Relaxed point defects in Ta3N5 (Cmcm)

Each is one defect in a periodic cell, named by the atoms that it adds and removes. Nearby atoms may have rearranged, and its site needn't be the most stable one. Unless it was free, the lattice is the bulk crystal's, which may come from another functional.

One interstitial C atom (CN100Ta60, charge +1, atomic moments summing to 0.7 μB), loosely relaxed in r2SCAN:
161
Lattice="5.8091 -5.1302 10.2961 5.8091 -5.1302 -10.2961 13.5545 5.1302 0" pbc="T T T"
Ta 15.509 -1.367 -9.682
N 13.575 -1.968 -9.545
N 5.801 -4.639 -9.069
N 9.677 -4.551 -8.904
C 9.685 -5.242 -7.722
Ta 13.575 -3.098 -7.722
Ta 9.671 -2.756 -7.723
N 11.659 -2.361 -7.722
N 15.494 -2.424 -7.722
N 9.677 -4.552 -6.539
N 5.802 -4.639 -6.375
N 13.549 -4.644 -6.377
N 15.506 0.482 -6.367
N 21.297 -1.979 -5.965
Ta 9.685 -6.564 -5.933
N 13.574 -1.968 -5.899
N 17.429 -1.978 -5.903
N 9.675 -1.89 -5.896
Ta 15.508 -1.368 -5.761
Ta 19.365 -1.374 -5.79
Ta 7.69 -1.347 -5.736
Ta 11.665 -1.345 -5.745
Ta 5.799 -3.77 -4.53
Ta 13.561 -3.772 -4.534
Ta 17.432 -3.768 -4.531
Ta 9.677 -3.736 -4.466
Ta 15.505 1.366 -4.519
N 7.73 -3.156 -4.405
N 11.621 -3.158 -4.415
N 15.496 -3.172 -4.384
N 19.371 -3.162 -4.399
N 13.567 1.971 -4.367
N 3.872 -3.154 -4.349
N 9.681 -5.62 -4.061
N 13.562 -5.623 -3.927
N 7.716 -0.474 -3.906
N 11.641 -0.473 -3.912
N 15.5 -0.488 -3.92
N 19.375 -0.49 -3.935
N 11.607 -7.826 -2.597
Ta 9.679 -7.118 -2.631
Ta 13.53 -7.149 -2.582
N 9.675 -2.751 -2.626
N 5.798 -2.696 -2.551
N 13.551 -2.694 -2.579
N 17.435 -2.702 -2.58
N 21.316 -2.701 -2.604
Ta 7.721 -2.019 -2.566
Ta 11.636 -2.02 -2.58
Ta 15.505 -2.022 -2.582
Ta 19.372 -2.019 -2.595
N 11.626 2.428 -2.568
Ta 13.563 3.112 -2.552
Ta 3.87 -1.989 -2.517
N 15.507 2.43 -2.544
N 9.666 -5.608 -1.271
N 13.524 -5.604 -1.242
N 17.45 -5.604 -1.236
N 21.31 -5.619 -1.228
N 7.753 -0.493 -1.221
N 11.615 -0.49 -1.232
N 15.531 -0.486 -1.235
N 19.332 -0.481 -1.244
N 3.873 -0.49 -1.087
N 9.681 -8.284 -0.799
N 7.748 -3.156 -0.764
N 11.604 -3.162 -0.781
N 15.49 -3.172 -0.771
N 19.376 -3.16 -0.78
N 9.686 1.958 -0.763
N 13.539 -8.286 -0.743
N 3.878 -3.123 -0.669
N 13.561 1.968 -0.749
Ta 11.608 -8.901 -0.619
Ta 5.814 -3.772 -0.612
Ta 9.676 -3.769 -0.611
Ta 21.314 -3.764 -0.63
Ta 13.544 -3.749 -0.626
Ta 17.437 -3.749 -0.627
Ta 7.751 1.359 -0.615
Ta 11.622 1.362 -0.618
Ta 15.492 1.356 -0.611
Ta 9.664 -6.51 0.582
Ta 13.499 -6.477 0.588
Ta 17.475 -6.475 0.597
Ta 7.749 -1.374 0.639
Ta 11.612 -1.373 0.615
Ta 15.482 -1.398 0.603
Ta 19.373 -1.397 0.595
Ta 13.557 3.756 0.642
N 11.589 -7.099 0.744
N 15.485 -7.02 0.748
N 13.547 -1.989 0.746
N 21.303 -1.995 0.744
N 5.82 -1.977 0.815
N 9.687 -1.982 0.754
N 17.43 -1.973 0.754
Ta 3.876 -1.433 0.786
N 11.62 3.153 0.754
N 15.489 3.152 0.816
N 5.927 -4.689 1.201
N 9.678 -4.661 1.209
N 13.518 -4.642 1.22
N 17.457 -4.636 1.221
N 21.314 -4.648 1.219
N 15.385 0.439 1.205
N 7.74 0.486 1.229
N 11.616 0.474 1.222
Ta 11.581 -8.226 2.574
N 9.668 -7.543 2.574
N 13.499 -7.489 2.574
Ta 5.846 -3.216 2.573
Ta 9.69 -3.128 2.574
Ta 13.545 -3.112 2.574
Ta 17.433 -3.104 2.574
Ta 21.297 -3.123 2.574
N 3.878 -2.903 2.573
N 7.792 -2.429 2.574
N 11.62 -2.42 2.574
N 15.488 -2.441 2.574
N 19.371 -2.428 2.574
Ta 15.459 1.915 2.573
Ta 11.616 2.004 2.574
N 13.519 2.701 2.574
N 5.927 -4.689 3.946
N 9.679 -4.661 3.939
N 13.519 -4.642 3.928
N 17.456 -4.636 3.927
N 15.386 0.439 3.942
N 11.616 0.474 3.926
N 5.82 -1.977 4.332
N 11.589 -7.1 4.403
N 9.687 -1.982 4.393
N 13.546 -1.989 4.401
N 17.43 -1.973 4.394
N 21.303 -1.996 4.404
Ta 7.748 -1.375 4.509
Ta 11.611 -1.373 4.533
Ta 15.481 -1.398 4.546
Ta 9.664 -6.51 4.566
Ta 19.372 -1.396 4.553
Ta 5.815 -3.773 5.759
Ta 9.677 -3.769 5.758
Ta 13.545 -3.749 5.773
Ta 17.438 -3.749 5.774
N 3.878 -3.122 5.816
Ta 15.492 1.357 5.757
N 7.749 -3.155 5.912
N 11.605 -3.162 5.929
N 15.491 -3.172 5.92
N 9.666 -5.608 6.419
N 11.615 -0.491 6.38
N 15.53 -0.486 6.384
N 19.331 -0.48 6.392
N 13.552 -2.694 7.728
Ta 11.636 -2.02 7.728
Ta 15.505 -2.022 7.731
N 9.675 -2.751 7.774
N 19.375 -0.49 9.083
Ta 9.677 -3.735 9.612
N 11.621 -3.158 9.564

One interstitial F atom (FN50Ta30, charge +1), loosely relaxed in r2SCAN:
81
Lattice="0 -10.2603 0 0 0 10.2961 -9.6818 -5.1302 0" pbc="T T T"
Ta -7.69 -11.643 0.618
Ta -5.799 -6.496 0.592
Ta -1.923 -6.543 0.636
Ta -9.672 -6.428 0.581
Ta -3.823 -11.597 0.666
N -1.909 -2.127 0.665
N -9.651 -12.23 0.752
N -5.759 -12.232 0.773
N -3.873 -7.102 0.769
N -7.772 -7.084 0.892
N -9.393 -14.845 1.202
N -7.638 -9.797 1.221
N -4.073 -9.738 1.213
N -5.84 -4.661 1.225
N -1.985 -4.724 1.228
N -1.8 -1.176 1.713
F -9.652 -7.999 2.497
Ta -9.636 -13.396 2.569
N -7.728 -12.655 2.587
Ta -7.513 -8.296 2.577
Ta -3.813 -8.293 2.584
N -5.735 -7.619 2.593
N -1.899 -7.612 2.575
Ta -5.854 -3.163 2.575
Ta -2.107 -3.154 2.559
N -3.915 -2.584 2.589
N -9.674 -14.925 3.936
N -7.676 -9.796 3.947
N -3.804 -9.808 3.939
N -5.815 -4.665 3.942
N -1.928 -4.658 3.945
N -7.797 -7.094 4.276
N -9.658 -12.251 4.411
N -5.767 -12.241 4.398
N -3.87 -7.107 4.393
N -1.878 -2.001 4.396
Ta -7.701 -11.643 4.546
Ta -1.925 -6.502 4.535
Ta -3.828 -11.643 4.605
Ta -5.811 -6.5 4.565
Ta -0.009 -1.319 4.703
Ta -9.661 -13.958 5.767
Ta -7.737 -8.912 5.77
Ta -3.863 -8.888 5.772
Ta -5.776 -3.752 5.778
Ta -1.908 -3.79 5.786
N -7.708 -13.408 5.918
N -5.81 -8.283 5.905
N -1.926 -8.306 5.913
N -3.836 -3.174 5.935
N -9.654 -8.294 5.954
N -3.859 -10.75 6.399
N -7.729 -10.739 6.389
N -9.658 -5.592 6.428
N -5.821 -5.615 6.379
N -1.917 -5.643 6.381
N -9.653 -12.978 7.722
N -5.771 -12.954 7.728
Ta -7.695 -12.28 7.727
N -3.869 -7.854 7.723
N -7.728 -7.824 7.732
Ta -5.801 -7.155 7.728
Ta -1.921 -7.188 7.731
N -1.907 -2.739 7.741
Ta -9.658 -7.186 7.776
Ta -3.814 -2.037 7.768
N -3.753 -10.763 9.123
N -7.728 -10.737 9.066
N -1.896 -5.663 9.06
N -5.803 -5.613 9.073
N -0.068 -0.478 9.108
N -7.7 -13.386 9.526
N -9.65 -8.311 9.547
N -5.817 -8.266 9.539
N -1.924 -8.324 9.55
N -3.847 -3.199 9.537
Ta -9.643 -13.964 9.693
Ta -7.735 -8.914 9.689
Ta -3.882 -8.884 9.693
Ta -5.776 -3.753 9.679
Ta -1.918 -3.847 9.681

One interstitial F atom (FN50Ta30, charge +3), loosely relaxed in r2SCAN:
81
Lattice="0 -10.2603 0 0 0 10.2961 -9.6818 -5.1302 0" pbc="T T T"
Ta -7.887 -11.544 0.632
Ta -3.72 -11.549 0.633
Ta -5.802 -6.785 0.57
Ta -9.66 -6.441 0.62
Ta -1.947 -6.448 0.613
N -0.018 -7.032 0.739
N -1.911 -1.893 0.744
F -5.809 -11.5 0.764
N -7.767 -7.087 0.755
N -3.85 -7.075 0.758
N -5.809 -3.732 0.848
N -9.638 -14.842 1.199
N -7.941 -9.722 1.222
N -3.704 -9.719 1.218
N -1.986 -4.583 1.196
N -5.837 -4.8 1.464
N -7.686 -12.639 2.501
N -3.933 -2.381 2.495
Ta -9.674 -13.346 2.577
Ta -7.798 -8.21 2.594
Ta -3.832 -8.212 2.594
N -5.809 -7.549 2.579
N -1.908 -7.512 2.567
Ta -1.958 -3.084 2.581
N -0.028 -2.374 2.57
Ta -5.817 -3.129 2.794
N -9.666 -14.858 3.912
N -7.727 -9.725 3.915
N -3.877 -9.726 3.915
N -1.941 -4.598 3.91
N -5.809 -4.635 4.032
N -9.656 -12.178 4.355
N -5.81 -12.165 4.439
N -7.757 -7.049 4.381
N -3.861 -7.048 4.382
N -1.964 -1.921 4.355
Ta -7.748 -11.562 4.535
Ta -3.871 -11.564 4.54
Ta -1.909 -6.453 4.521
Ta -0.025 -1.323 4.52
Ta -5.807 -6.512 4.569
Ta -9.665 -13.983 5.751
Ta -7.774 -8.814 5.752
Ta -3.841 -8.816 5.751
Ta -5.81 -3.731 5.809
Ta -1.949 -3.722 5.754
N -7.746 -13.379 5.919
N -5.806 -8.235 5.892
N -1.916 -8.223 5.897
N -3.866 -3.117 5.914
N -0.013 -3.09 5.891
N -7.794 -10.67 6.35
N -3.83 -10.669 6.35
N -1.915 -5.564 6.361
N -0.028 -0.431 6.361
N -5.81 -5.562 6.466
N -5.805 -12.77 7.606
N -9.669 -12.898 7.728
Ta -7.79 -12.155 7.687
Ta -3.807 -12.16 7.687
N -7.758 -7.817 7.728
N -3.855 -7.813 7.727
Ta -5.8 -7.179 7.717
Ta -1.918 -7.096 7.705
N -1.939 -2.638 7.718
Ta -0.004 -1.963 7.706
N -7.827 -10.695 9.072
N -3.776 -10.695 9.069
N -5.806 -5.721 9.132
N -9.626 -5.562 9.055
N -1.983 -5.562 9.054
Ta -5.807 -3.821 9.132
N -7.645 -13.369 9.526
N -1.887 -8.234 9.53
N -3.962 -3.099 9.521
N -0.051 -3.102 9.525
Ta -9.637 -13.987 9.636
Ta -3.788 -8.861 9.646
N -5.806 -8.343 9.557
Ta -1.983 -3.731 9.647
Ta -7.839 -8.855 9.65

One interstitial F atom (FN50Ta30, charge +2, atomic moments summing to 0.7 μB), loosely relaxed in r2SCAN:
81
Lattice="0 -10.2603 0 0 0 10.2961 -9.6818 -5.1302 0" pbc="T T T"
Ta -7.89 -11.557 0.631
Ta -3.723 -11.562 0.625
Ta -5.804 -6.644 0.628
Ta -9.65 -6.449 0.616
Ta -1.961 -6.449 0.603
F -5.809 -11.444 0.729
N -0.026 -7.026 0.745
N -1.908 -1.894 0.745
N -7.763 -7.098 0.757
N -3.852 -7.089 0.76
N -5.796 -3.595 0.872
N -9.647 -14.846 1.197
N -7.939 -9.732 1.225
N -3.705 -9.732 1.222
N -1.978 -4.585 1.194
N -5.82 -4.785 1.413
N -7.695 -12.625 2.518
N -3.919 -2.365 2.519
Ta -9.677 -13.345 2.579
Ta -7.791 -8.213 2.581
Ta -3.841 -8.216 2.578
N -5.811 -7.556 2.576
N -1.912 -7.522 2.568
Ta -1.959 -3.083 2.582
N -0.026 -2.377 2.57
Ta -5.816 -3.148 2.788
N -9.665 -14.862 3.908
N -7.721 -9.733 3.913
N -3.882 -9.735 3.912
N -1.945 -4.603 3.906
N -5.82 -4.644 4.029
N -9.66 -12.184 4.363
N -5.809 -12.175 4.448
N -7.756 -7.057 4.379
N -3.863 -7.055 4.377
N -1.958 -1.928 4.367
Ta -7.744 -11.57 4.533
Ta -3.873 -11.57 4.535
Ta -1.917 -6.46 4.517
Ta -0.016 -1.33 4.519
Ta -5.807 -6.518 4.577
Ta -7.769 -8.83 5.749
Ta -3.846 -8.831 5.748
Ta -9.668 -13.986 5.752
Ta -5.809 -3.745 5.819
Ta -1.946 -3.723 5.752
N -7.746 -13.387 5.924
N -5.806 -8.253 5.893
N -1.921 -8.233 5.89
N -3.867 -3.128 5.921
N -0.008 -3.099 5.888
N -7.797 -10.678 6.352
N -3.828 -10.677 6.352
N -5.806 -5.589 6.436
N -1.92 -5.569 6.356
N -0.018 -0.437 6.359
N -5.806 -12.805 7.642
Ta -7.793 -12.173 7.696
Ta -3.804 -12.178 7.694
N -7.753 -7.825 7.724
N -3.859 -7.821 7.722
N -0.002 -7.768 7.709
Ta -5.799 -7.186 7.732
Ta -9.673 -7.102 7.707
Ta -1.926 -7.103 7.701
N -1.926 -2.64 7.703
N -1.979 -5.565 9.049
N -7.815 -10.693 9.07
N -3.786 -10.692 9.067
N -5.812 -5.693 9.092
N -9.632 -5.564 9.053
Ta -5.812 -3.801 9.221
N -7.694 -13.36 9.499
N -1.899 -8.231 9.525
N -3.917 -3.09 9.493
N -0.037 -3.1 9.522
Ta -9.652 -13.988 9.638
N -5.807 -8.306 9.565
Ta -1.971 -3.729 9.644
Ta -3.818 -8.852 9.66
Ta -7.81 -8.849 9.662

One interstitial F atom (FN100Ta60, charge -1), relaxed in r2SCAN:
161
Lattice="5.8091 -5.1302 10.2961 5.8091 -5.1302 -10.2961 13.5545 5.1302 0" pbc="T T T"
Ta 15.504 -1.366 -9.67
N 13.561 -1.956 -9.533
N 5.828 -4.642 -9.066
Ta 9.685 -3.076 -7.722
Ta 13.559 -3.098 -7.722
N 11.626 -2.401 -7.722
N 15.504 -2.432 -7.722
N 5.83 -4.642 -6.378
N 9.685 -4.591 -6.358
N 13.536 -4.638 -6.378
N 15.497 0.484 -6.377
N 13.561 -1.956 -5.911
N 17.445 -1.959 -5.917
N 21.321 -1.983 -5.903
N 9.686 -1.922 -5.905
Ta 9.68 -6.451 -5.762
Ta 7.746 -1.35 -5.763
Ta 15.502 -1.366 -5.773
Ta 19.391 -1.372 -5.781
Ta 11.625 -1.341 -5.768
Ta 5.815 -3.76 -4.533
Ta 13.554 -3.755 -4.537
Ta 17.432 -3.752 -4.535
Ta 9.686 -3.733 -4.519
Ta 15.497 1.372 -4.531
N 3.879 -3.159 -4.385
N 15.493 -3.157 -4.394
N 7.747 -3.142 -4.387
N 11.625 -3.134 -4.389
N 19.36 -3.145 -4.379
N 13.56 1.978 -4.392
N 9.687 -5.572 -3.892
N 13.534 -5.603 -3.932
N 7.74 -0.463 -3.921
N 11.63 -0.46 -3.923
N 15.497 -0.482 -3.929
N 19.38 -0.48 -3.931
N 11.621 -7.814 -2.564
Ta 9.688 -7.138 -2.578
Ta 13.555 -7.128 -2.574
N 5.812 -2.684 -2.583
N 9.683 -2.667 -2.569
N 13.555 -2.691 -2.573
N 17.425 -2.699 -2.572
N 21.299 -2.687 -2.563
Ta 3.879 -2.008 -2.569
Ta 7.746 -1.998 -2.572
Ta 11.623 -2 -2.574
Ta 15.498 -2.015 -2.574
Ta 19.364 -2.01 -2.572
N 11.617 2.431 -2.574
N 15.489 2.444 -2.584
Ta 13.555 3.12 -2.575
N 3.879 -0.442 -1.256
N 9.682 -5.602 -1.219
N 13.551 -5.593 -1.226
N 17.441 -5.59 -1.224
N 21.308 -5.613 -1.219
N 7.727 -0.473 -1.215
N 11.62 -0.472 -1.222
N 15.525 -0.479 -1.24
N 19.328 -0.476 -1.24
N 9.688 -8.289 -0.763
N 13.556 -8.272 -0.76
N 3.874 -3.151 -0.764
N 15.487 -3.151 -0.755
N 19.368 -3.153 -0.756
N 7.749 -3.137 -0.771
N 11.611 -3.146 -0.762
N 9.684 1.973 -0.753
N 13.551 1.985 -0.768
Ta 11.623 -8.89 -0.615
Ta 5.819 -3.76 -0.627
Ta 21.305 -3.758 -0.618
Ta 9.675 -3.749 -0.615
Ta 13.548 -3.745 -0.616
Ta 17.429 -3.74 -0.612
Ta 7.745 1.375 -0.611
Ta 11.622 1.378 -0.613
Ta 15.483 1.371 -0.628
Ta 9.688 -6.491 0.618
Ta 13.556 -6.481 0.616
Ta 17.435 -6.471 0.622
Ta 7.717 -1.37 0.638
Ta 11.603 -1.362 0.625
Ta 15.473 -1.354 0.618
Ta 19.386 -1.353 0.619
Ta 3.872 -1.32 0.615
Ta 13.583 3.758 0.634
N 11.621 -7.094 0.761
N 15.496 -7.052 0.757
N 5.786 -1.983 0.768
N 9.662 -1.955 0.767
N 13.537 -1.969 0.758
N 21.315 -1.982 0.755
N 17.428 -1.932 0.766
N 15.512 3.148 0.756
N 11.637 3.171 0.769
N 6.005 -4.64 1.178
N 9.676 -4.639 1.225
N 13.539 -4.634 1.227
N 17.433 -4.619 1.23
N 21.304 -4.646 1.229
N 3.875 0.539 1.21
N 7.725 0.492 1.23
N 11.617 0.49 1.227
N 15.313 0.49 1.182
Ta 11.622 -8.234 2.574
N 9.688 -7.558 2.574
N 13.558 -7.538 2.574
Ta 5.672 -3.142 2.574
Ta 9.634 -3.103 2.574
Ta 13.534 -3.096 2.574
Ta 17.422 -3.066 2.573
Ta 21.303 -3.107 2.574
N 7.7 -2.447 2.574
N 11.602 -2.421 2.574
N 15.48 -2.412 2.573
N 19.375 -2.407 2.572
N 3.864 -2.07 2.574
F 17.448 0.742 2.579
Ta 11.656 2.026 2.574
Ta 15.608 1.991 2.574
N 13.606 2.682 2.574
N 9.678 -4.638 3.923
N 13.542 -4.634 3.921
N 17.434 -4.619 3.919
N 11.619 0.49 3.921
N 6.009 -4.64 3.97
N 15.31 0.49 3.967
N 11.62 -7.094 4.387
N 5.786 -1.984 4.38
N 9.662 -1.955 4.381
N 13.537 -1.969 4.39
N 21.314 -1.982 4.392
N 17.428 -1.93 4.381
Ta 9.686 -6.491 4.531
Ta 7.716 -1.37 4.511
Ta 11.602 -1.361 4.524
Ta 15.472 -1.353 4.533
Ta 19.385 -1.352 4.531
Ta 5.82 -3.759 5.775
Ta 9.677 -3.749 5.763
Ta 13.549 -3.745 5.764
Ta 17.43 -3.74 5.759
Ta 15.484 1.372 5.776
N 15.488 -3.151 5.904
N 3.875 -3.149 5.912
N 7.75 -3.137 5.921
N 11.611 -3.146 5.911
N 9.68 -5.602 6.367
N 11.618 -0.472 6.37
N 15.526 -0.48 6.388
N 19.325 -0.476 6.388
N 9.684 -2.667 7.719
N 13.555 -2.691 7.722
Ta 11.624 -2 7.723
Ta 15.499 -2.015 7.724
N 19.383 -0.48 9.079
N 11.625 -3.134 9.538
Ta 9.686 -3.733 9.666

One interstitial S atom (N50STa30, charge -2), loosely relaxed in r2SCAN:
81
Lattice="0 -10.2603 0 0 0 10.2961 -9.6818 -5.1302 0" pbc="T T T"
Ta -7.737 -11.648 0.626
Ta -3.869 -11.626 0.612
Ta -9.675 -6.514 0.578
Ta -5.804 -6.512 0.59
Ta -1.92 -6.506 0.623
N -9.68 -12.249 0.737
N -5.8 -12.243 0.735
N -7.744 -7.12 0.682
N -3.866 -7.097 0.741
N -1.936 -1.972 0.737
N -7.75 -9.785 1.202
N -3.86 -9.776 1.211
N -0.078 -9.79 1.193
N -5.739 -4.656 1.196
N -1.944 -4.649 1.214
N -7.74 -12.616 2.535
N -5.796 -7.63 2.52
N -1.919 -7.526 2.549
N -0.016 -2.508 2.528
N -3.876 -2.383 2.548
Ta -9.678 -13.416 2.597
Ta -7.755 -8.24 2.571
Ta -3.876 -8.236 2.573
Ta -5.792 -3.128 2.603
Ta -1.946 -3.109 2.57
S -7.768 -5.32 3.215
N -7.742 -9.833 3.877
N -3.859 -9.776 3.908
N -1.944 -4.648 3.908
N -0.498 -9.709 3.984
N -5.339 -4.567 3.966
N -3.891 -7.097 4.35
N -5.799 -12.229 4.384
N -0.008 -7.109 4.384
Ta -9.596 -6.447 4.446
Ta -5.887 -6.434 4.438
N -1.918 -1.974 4.364
Ta -7.746 -11.621 4.501
Ta -3.84 -11.624 4.527
N -7.738 -7.392 4.483
Ta -1.957 -6.499 4.522
Ta -3.886 -8.872 5.739
Ta -0.047 -8.887 5.747
Ta -1.928 -3.743 5.734
Ta -7.742 -8.911 5.82
Ta -5.78 -3.752 5.756
N -7.745 -13.494 5.884
N -5.797 -8.31 5.915
N -1.972 -8.241 5.934
N -0.006 -3.172 5.911
N -3.835 -3.115 5.93
N -9.557 -5.626 6.321
N -5.928 -5.627 6.312
N -7.745 -10.815 6.353
N -3.857 -10.722 6.362
N -1.943 -5.592 6.363
N -5.793 -12.964 7.703
Ta -7.734 -12.311 7.689
Ta -3.845 -12.267 7.716
N -7.741 -7.863 7.707
N -3.878 -7.794 7.724
N -0.008 -7.83 7.714
Ta -9.664 -7.14 7.677
Ta -5.799 -7.139 7.687
Ta -1.929 -7.129 7.718
N -1.922 -2.662 7.727
N -7.735 -10.768 9.045
N -5.794 -5.615 9.041
N -0.004 -0.484 9.041
N -3.869 -10.729 9.057
N -1.932 -5.601 9.061
N -7.741 -13.449 9.524
N -9.679 -8.305 9.51
N -5.807 -8.302 9.508
N -1.94 -8.283 9.519
N -3.864 -3.156 9.512
Ta -7.749 -8.919 9.663
Ta -3.879 -8.883 9.667
Ta -0.01 -8.89 9.669
Ta -5.803 -3.762 9.674
Ta -1.934 -3.757 9.67

One interstitial S atom (N50STa30, charge +2), loosely relaxed in r2SCAN:
81
Lattice="0 -10.2603 0 0 0 10.2961 -9.6818 -5.1302 0" pbc="T T T"
Ta -5.786 -6.663 0.535
Ta -0.021 -1.537 0.523
Ta -3.892 -11.66 0.641
Ta -7.742 -11.616 0.61
Ta -1.909 -6.535 0.638
N -9.664 -12.319 0.75
N -7.744 -7.181 0.687
N -5.828 -12.309 0.751
N -3.849 -7.108 0.785
N -1.958 -1.974 0.783
N -9.144 -14.983 1.196
N -7.748 -9.77 1.208
N -3.886 -9.8 1.228
N -6.319 -4.711 1.192
N -1.924 -4.671 1.226
S -7.733 -4.916 2.125
Ta -9.606 -13.287 2.641
Ta -5.892 -13.283 2.641
N -7.749 -12.359 2.595
Ta -3.862 -8.259 2.59
Ta -7.755 -8.243 2.573
N -5.805 -7.561 2.564
N -1.896 -7.602 2.583
Ta -1.963 -3.133 2.592
N -3.911 -2.48 2.577
N -0.004 -2.435 2.563
N -3.855 -9.794 3.93
N -0.073 -9.774 3.905
N -7.741 -9.731 3.939
N -1.943 -4.664 3.931
N -5.723 -4.642 3.907
N -9.67 -12.224 4.402
N -5.819 -12.222 4.401
N -7.745 -7.097 4.415
N -3.862 -7.12 4.381
N -1.946 -1.99 4.381
Ta -3.861 -11.636 4.542
Ta -5.797 -6.508 4.515
Ta -1.943 -6.509 4.537
Ta -0.007 -1.379 4.514
Ta -7.742 -11.56 4.561
Ta -9.678 -14.027 5.759
Ta -3.86 -8.907 5.771
Ta -7.74 -8.847 5.785
Ta -5.807 -3.769 5.759
Ta -1.946 -3.777 5.774
N -7.741 -13.409 5.908
N -5.787 -8.278 5.909
N -1.923 -8.303 5.916
N -3.876 -3.173 5.918
N -0.012 -3.15 5.912
N -3.871 -10.76 6.379
N -7.747 -10.704 6.4
N -9.656 -5.613 6.364
N -5.839 -5.613 6.364
N -1.936 -5.631 6.38
N -9.677 -13.003 7.742
N -5.804 -12.995 7.738
Ta -7.732 -12.271 7.703
Ta -3.844 -12.289 7.726
N -3.857 -7.851 7.734
N -7.741 -7.78 7.728
Ta -1.943 -7.159 7.723
Ta -5.775 -7.128 7.693
N -1.942 -2.721 7.73
Ta -0.011 -2.002 7.685
N -7.742 -10.745 9.05
N -3.877 -10.773 9.082
N -5.641 -5.624 9.093
N -1.92 -5.645 9.079
N -0.17 -0.495 9.097
N -7.742 -13.409 9.482
N -5.791 -8.293 9.538
N -0.016 -3.168 9.535
Ta -9.655 -14.008 9.593
Ta -7.751 -8.91 9.648
N -1.92 -8.322 9.564
Ta -5.838 -3.749 9.597
N -3.885 -3.194 9.559
Ta -3.84 -8.936 9.677
Ta -1.976 -3.811 9.68

One interstitial S atom (N50STa30, charge +4), loosely relaxed in r2SCAN:
81
Lattice="0 -10.2603 0 0 0 10.2961 -9.6818 -5.1302 0" pbc="T T T"
Ta -7.747 -11.636 0.583
Ta -3.845 -11.647 0.584
Ta -5.804 -6.529 0.632
Ta -1.966 -6.521 0.589
Ta -0.006 -1.394 0.63
N -5.809 -12.231 0.737
N -7.75 -7.126 0.733
N -3.883 -7.127 0.741
N -0.007 -7.109 0.733
N -1.932 -1.995 0.743
N -7.763 -9.791 1.192
N -3.87 -9.803 1.196
N -0.072 -9.786 1.242
N -5.741 -4.653 1.24
N -1.955 -4.674 1.194
Ta -5.798 -13.319 2.465
N -7.751 -12.615 2.547
Ta -7.76 -8.324 2.488
Ta -3.887 -8.289 2.519
Ta -0.024 -8.196 2.47
N -1.935 -7.588 2.547
Ta -1.945 -3.161 2.521
N -3.883 -2.468 2.549
N -5.813 -7.598 2.585
N -0.007 -2.473 2.585
S -7.749 -5.341 3.392
N -9.145 -14.935 3.927
N -3.898 -9.787 3.918
N -6.344 -4.676 3.931
N -1.901 -4.656 3.921
N -7.73 -9.728 3.971
N -7.754 -6.799 4.235
N -3.816 -7.088 4.346
N -2.005 -1.956 4.345
N -9.67 -12.332 4.374
N -5.831 -12.333 4.375
Ta -7.747 -11.666 4.483
Ta -3.932 -11.646 4.504
Ta -1.883 -6.515 4.502
Ta -5.654 -6.633 4.645
Ta -0.166 -1.509 4.646
Ta -7.753 -8.991 5.829
Ta -3.848 -8.943 5.762
N -9.657 -8.253 5.817
N -5.839 -8.245 5.828
Ta -1.973 -3.816 5.771
Ta -9.676 -13.974 5.875
N -7.747 -13.357 5.931
N -1.937 -8.315 5.872
Ta -5.825 -3.715 5.871
N -3.879 -3.189 5.869
N -0.2 -0.467 6.347
N -7.771 -10.762 6.393
N -3.933 -10.769 6.356
N -5.61 -5.597 6.351
N -1.908 -5.642 6.36
N -5.805 -13 7.706
Ta -3.833 -12.29 7.721
N -3.889 -7.853 7.686
N -0.008 -7.878 7.708
N -7.746 -7.804 7.701
Ta -1.97 -7.163 7.72
N -1.922 -2.72 7.678
Ta -7.74 -12.294 7.759
Ta -5.797 -7.117 7.754
Ta 0 -1.986 7.755
N -3.858 -10.764 9.045
N -1.948 -5.635 9.047
N -7.74 -10.743 9.051
N -9.644 -5.626 9.075
N -5.85 -5.621 9.079
N -7.749 -13.432 9.536
N -5.808 -8.291 9.515
N -1.943 -8.311 9.514
N -3.872 -3.177 9.508
N -0.008 -3.163 9.507
Ta -7.749 -8.877 9.631
Ta -3.877 -8.912 9.651
Ta -0.019 -8.91 9.674
Ta -5.804 -3.778 9.677
Ta -1.942 -3.784 9.651
